Relaxed surfaces of SiNi8Al2Ga3Mn2 (R-3m)

Miller indices refer to the conventional cell with roughly a = 4.0 Å, c = 39.7 Å. A slab's termination, or an adsorbate's site, needn't be the most stable one. Unless it was free, the lattice is the bulk crystal's, which may come from another functional.

A (1 0 -1 16) slab (12 Al, 18 Ga, 12 Mn, 48 Ni and 6 Si atoms, net moment 54.6 μB), relaxed in r2SCAN:
96
Lattice="4.0446 0 0 0 22.9031 0 0 0 24.5194" pbc="T T F"
Ga 2.022 2.842 7.026
Mn 2.022 11.496 6.99
Ga 2.022 20.063 7.041
Mn 2.022 5.765 7.056
Ga 2.022 14.323 7.087
Al 2.022 17.21 7.066
Al 2.022 22.891 7.134
Ni 0 1.415 7.323
Ni 0 4.129 7.329
Ni 0 7.435 7.292
Si 2.022 8.694 7.284
Ni 0 12.933 7.339
Ni 0 15.818 7.258
Ni 0 18.638 7.294
Ni 0 21.452 7.315
Ni 0 10.013 7.366
Ga 0 5.769 9.093
Ni 2.022 4.286 9.22
Ni 2.022 7.196 9.185
Ni 2.022 10.179 9.186
Si 0 11.527 9.184
Ni 2.022 12.901 9.234
Mn 0 14.368 9.213
Ni 2.022 15.731 9.223
Ga 0 17.171 9.237
Ni 2.022 18.636 9.181
Al 0 20.033 9.244
Ga 0 22.893 9.242
Ni 2.022 1.423 9.253
Al 0 2.837 9.265
Mn 0 8.656 9.319
Ni 2.022 21.461 9.278
Ni 0 4.323 11.202
Al 2.022 5.732 11.223
Ni 0 7.101 11.245
Ga 2.022 8.658 11.2
Ni 0 10.159 11.217
Ni 0 12.985 11.187
Si 2.022 14.352 11.227
Mn 2.022 17.172 11.224
Ni 0 21.485 11.234
Ni 0 1.427 11.279
Ga 2.022 2.884 11.257
Mn 2.022 11.534 11.251
Ni 0 15.729 11.296
Ni 0 18.551 11.272
Ga 2.022 19.984 11.277
Al 2.022 22.899 11.303
Ni 2.022 7.19 13.24
Al 0 8.621 13.216
Ga 0 11.537 13.242
Ni 2.022 12.97 13.247
Ni 2.022 15.791 13.224
Ni 2.022 1.517 13.275
Al 0 2.886 13.297
Ni 2.022 4.295 13.317
Ga 0 5.734 13.262
Ni 2.022 10.035 13.285
Mn 0 14.349 13.296
Si 0 17.169 13.292
Ni 2.022 18.535 13.332
Mn 0 19.987 13.268
Ni 2.022 21.361 13.303
Ga 0 22.863 13.319
Ni 0 10.06 15.241
Mn 2.022 22.865 15.2
Ni 0 1.421 15.334
Ni 0 4.331 15.299
Al 2.022 5.781 15.254
Ni 0 7.195 15.266
Ga 2.022 8.627 15.277
Al 2.022 11.488 15.275
Ni 0 12.885 15.338
Ga 2.022 14.35 15.282
Ni 0 15.789 15.297
Mn 2.022 17.152 15.306
Ni 0 18.619 15.285
Si 2.022 19.994 15.335
Ni 0 21.342 15.333
Ga 2.022 2.848 15.427
Ni 2.022 1.183 17.228
Ni 2.022 4.488 17.191
Ni 2.022 7.202 17.196
Ni 2.022 10.068 17.205
Ni 2.022 12.883 17.226
Ni 2.022 18.588 17.181
Ni 2.022 21.507 17.153
Si 0 22.826 17.235
Ni 2.022 15.702 17.262
Al 0 8.63 17.385
Ga 0 17.197 17.433
Mn 0 2.853 17.464
Ga 0 5.776 17.494
Ga 0 11.458 17.478
Al 0 14.31 17.454
Mn 0 20.025 17.529

A (11-20) slab (12 Al, 18 Ga, 12 Mn, 48 Ni and 6 Si atoms, net moment 55.3 μB), relaxed in r2SCAN:
96
Lattice="7.0055 0 0 2.3352 13.2498 0 0 0 24.3916" pbc="T T F"
Mn 4.684 1.644 6.976
Ga 2.377 3.31 7.014
Ga 4.67 6.625 6.962
Ga 6.964 9.94 7.014
Mn 4.656 11.606 6.976
Al 7.013 4.952 7.056
Al 2.328 8.298 7.056
Si 0 0 7.232
Ni 7.092 2.42 7.23
Ni 4.653 4.216 7.248
Ni 2.348 5.797 7.227
Ni 6.992 7.453 7.227
Ni 4.687 9.033 7.248
Ni 2.249 10.83 7.23
Ni 2.247 0.841 7.311
Ni 7.094 12.408 7.311
Si 3.503 0 9.12
Ni 3.515 2.426 9.123
Ga 5.838 3.278 9.127
Ga 1.168 6.625 9.145
Ga 3.503 9.971 9.127
Ni 5.826 10.823 9.123
Ni 5.813 0.783 9.197
Mn 1.15 1.67 9.239
Ni 1.174 4.168 9.171
Al 3.5 4.967 9.166
Ni 5.834 5.798 9.177
Ni 3.507 7.452 9.177
Al 5.841 8.283 9.166
Ni 8.166 9.081 9.171
Mn 8.191 11.58 9.239
Ni 3.528 12.466 9.197
Si 0 0 11.19
Ni 2.342 0.746 11.192
Mn 4.643 1.676 11.196
Ni 6.955 2.475 11.191
Ga 2.325 3.266 11.169
Ni 4.669 4.182 11.176
Al 7.003 4.967 11.184
Ni 2.334 5.787 11.17
Ga 4.67 6.625 11.195
Ni 7.007 7.463 11.17
Al 2.338 8.283 11.184
Ni 4.672 9.067 11.176
Ga 7.016 9.984 11.169
Ni 2.385 10.775 11.191
Mn 4.698 11.574 11.196
Ni 6.999 12.504 11.192
Si 3.503 0 13.202
Ni 5.845 0.746 13.199
Mn 1.14 1.676 13.196
Ni 3.453 2.475 13.201
Ga 5.828 3.266 13.223
Ni 1.166 4.182 13.216
Al 3.5 4.967 13.208
Ni 5.836 5.787 13.221
Ga 1.168 6.625 13.197
Ni 3.504 7.463 13.221
Al 5.84 8.283 13.208
Ni 8.175 9.067 13.216
Ga 3.513 9.984 13.223
Ni 5.888 10.775 13.201
Mn 8.201 11.574 13.196
Ni 3.496 12.504 13.199
Ni 2.31 0.783 15.194
Mn 4.653 1.67 15.152
Ni 4.677 4.168 15.22
Al 7.002 4.967 15.225
Ni 2.331 5.798 15.215
Ga 4.67 6.625 15.247
Ni 7.01 7.452 15.215
Al 2.338 8.283 15.225
Ni 4.664 9.081 15.22
Mn 4.688 11.58 15.152
Ni 7.031 12.466 15.194
Si 0 0 15.272
Ni 7.018 2.426 15.268
Ga 2.335 3.278 15.264
Ga 7.006 9.971 15.264
Ni 2.323 10.823 15.268
Ni 5.749 0.841 17.08
Ni 1.151 4.216 17.143
Ni 8.19 9.033 17.143
Ni 3.591 12.408 17.08
Si 3.503 0 17.16
Ni 3.589 2.42 17.162
Ni 5.851 5.797 17.164
Ni 3.49 7.453 17.164
Ni 5.751 10.83 17.162
Al 3.51 4.952 17.335
Al 5.83 8.298 17.335
Mn 1.182 1.644 17.416
Ga 5.879 3.31 17.377
Ga 1.168 6.625 17.43
Ga 3.461 9.94 17.377
Mn 8.159 11.606 17.416

A (0001) slab (4 Al, 6 Ga, 4 Mn, 16 Ni and 2 Si atoms, net moment 17.8 μB), relaxed in r2SCAN with the first 12 atoms held:
32
Lattice="4.0446 0 0 0 7.0055 0 0 0 27.5298" pbc="T T F"
Ga 2.022 1.168 11.333
Ga 0 4.67 11.333
Ni 0 0 12.167
Ni 2.022 3.503 12.167
Mn 0 2.335 12.941
Mn 2.022 5.838 12.941
Ni 2.022 1.168 13.841
Ni 0 4.67 13.841
Si 0 0 14.603
Si 2.022 3.503 14.603
Ni 0 2.335 15.365
Ni 2.022 5.838 15.365
Ni 0 0.023 7.504
Ga 0 2.357 7.929
Ga 2.022 5.809 7.868
Ni 2.022 1.153 8.828
Ni 0 4.7 8.818
Al 2.022 3.511 9.517
Al 0 0.009 9.756
Ni 0 2.389 10.39
Ni 2.022 5.796 10.43
Mn 2.022 1.151 16.291
Mn 0 4.676 16.258
Ni 2.022 3.532 17.022
Ni 0 6.963 17.081
Ga 0 2.324 17.774
Ga 2.022 5.831 17.981
Ni 2.022 1.174 18.808
Ni 0 4.639 18.762
Al 2.022 3.551 19.649
Al 0 6.958 19.589
Ni 0 2.312 20.044

A (1 0 -1 10) slab (8 Al, 12 Ga, 8 Mn, 32 Ni and 4 Si atoms, net moment 37.3 μB), relaxed in r2SCAN:
64
Lattice="4.0446 0 0 0 17.6602 0 0 0 26.1141" pbc="T T F"
Mn 0 11.409 7.167
Ni 2.022 12.726 7.748
Ga 0 14.104 7.807
Ni 2.022 15.452 8.342
Al 0 16.842 8.471
Ni 0 9.547 8.818
Ni 2.022 0.515 8.988
Ga 0 1.922 9.014
Si 2.022 10.735 8.997
Ni 0 12.122 9.543
Ni 2.022 3.193 9.571
Al 0 4.6 9.677
Mn 2.022 13.566 9.908
Ni 2.022 5.915 10.119
Ga 0 7.371 10.124
Ni 0 14.906 10.238
Ni 2.022 8.72 10.344
Ga 2.022 16.325 10.557
Ni 0 0.121 10.865
Mn 0 10.141 11.035
Al 2.022 1.446 11.194
Ni 2.022 11.604 11.298
Ni 0 2.815 11.542
Si 0 13.009 11.733
Ga 2.022 4.202 11.767
Ni 0 5.572 12.071
Ni 2.022 14.455 12.192
Al 2.022 6.99 12.251
Mn 0 15.885 12.491
Ni 0 8.281 12.691
Ni 2.022 17.246 12.835
Ga 2.022 9.709 12.852
Ga 0 1.004 13.262
Ni 0 11.127 13.279
Ni 2.022 2.432 13.423
Mn 2.022 12.488 13.623
Al 0 3.723 13.864
Ni 0 13.918 13.922
Ni 2.022 5.141 14.043
Ga 0 6.511 14.347
Si 2.022 15.364 14.382
Ni 2.022 7.898 14.572
Ni 0 16.769 14.816
Al 0 9.267 14.92
Mn 2.022 0.571 15.079
Ni 2.022 10.592 15.249
Ga 0 12.048 15.558
Ni 0 1.993 15.77
Ni 2.022 13.467 15.876
Ga 2.022 3.342 15.99
Ni 0 4.798 15.995
Mn 0 14.807 16.206
Al 2.022 6.112 16.437
Ni 0 7.52 16.543
Ni 2.022 16.251 16.571
Ga 2.022 8.791 17.1
Ni 0 10.198 17.126
Si 0 17.638 17.118
Ni 2.022 1.166 17.296
Al 2.022 11.531 17.643
Ni 0 12.921 17.772
Ga 2.022 14.269 18.307
Ni 0 15.647 18.366
Mn 2.022 16.964 18.947
